Relaxed crystal structures

HfSb (Cmcm), relaxed in rev-vdW-DF2:
{"group": "Cmcm", "cell": {"a": 3.753, "b": 10.407, "c": 13.973}, "sites": [["Hf", "4c", 0, 0.1114, 0.25], ["Hf", "8f", 0, 0.4285, 0.1086], ["Sb", "4c", 0, 0.8245, 0.25], ["Sb", "8f", 0, 0.1421, 0.0496]]}

ZrSb (Cmcm), relaxed in rev-vdW-DF2:
{"group": "Cmcm", "cell": {"a": 3.799, "b": 10.477, "c": 14.13}, "sites": [["Zr", "4c", 0, 0.1188, 0.25], ["Zr", "8f", 0, 0.4282, 0.1083], ["Sb", "4c", 0, 0.8306, 0.25], ["Sb", "8f", 0, 0.1421, 0.0493]]}

HfBi (Cmcm), relaxed in rev-vdW-DF2:
{"group": "Cmcm", "cell": {"a": 3.79, "b": 10.811, "c": 14.325}, "sites": [["Hf", "4c", 0, 0.0951, 0.25], ["Hf", "8f", 0, 0.4281, 0.111], ["Bi", "4c", 0, 0.8121, 0.25], ["Bi", "8f", 0, 0.1409, 0.0503]]}

HfAs (Cmcm), relaxed in rev-vdW-DF2:
{"group": "Cmcm", "cell": {"a": 3.591, "b": 9.745, "c": 13.173}, "sites": [["Hf", "4c", 0, 0.128, 0.25], ["Hf", "8f", 0, 0.423, 0.1056], ["As", "4c", 0, 0.8372, 0.25], ["As", "8f", 0, 0.1373, 0.0514]]}

ZrBi (Cmcm), relaxed in rev-vdW-DF2:
{"group": "Cmcm", "cell": {"a": 3.851, "b": 10.822, "c": 14.45}, "sites": [["Zr", "4c", 0, 0.1074, 0.25], ["Zr", "8f", 0, 0.4285, 0.1099], ["Bi", "4c", 0, 0.822, 0.25], ["Bi", "8f", 0, 0.1413, 0.05]]}

CuSe (Cmcm), relaxed in rev-vdW-DF2:
{"group": "Cmcm", "cell": {"a": 3.936, "b": 7.077, "c": 17.141}, "sites": [["Cu", "4c", 0, 0.0651, 0.25], ["Cu", "8f", 0, 0.1502, 0.6121], ["Se", "4c", 0, 0.7394, 0.25], ["Se", "8f", 0, 0.4824, 0.5707]]}

CuS (Cmcm), relaxed in rev-vdW-DF2:
{"group": "Cmcm", "cell": {"a": 3.756, "b": 6.619, "c": 16.299}, "sites": [["Cu", "4c", 0, 0.0998, 0.25], ["Cu", "8f", 0, 0.1587, 0.6082], ["S", "4c", 0, 0.7711, 0.25], ["S", "8f", 0, 0.4921, 0.565]]}
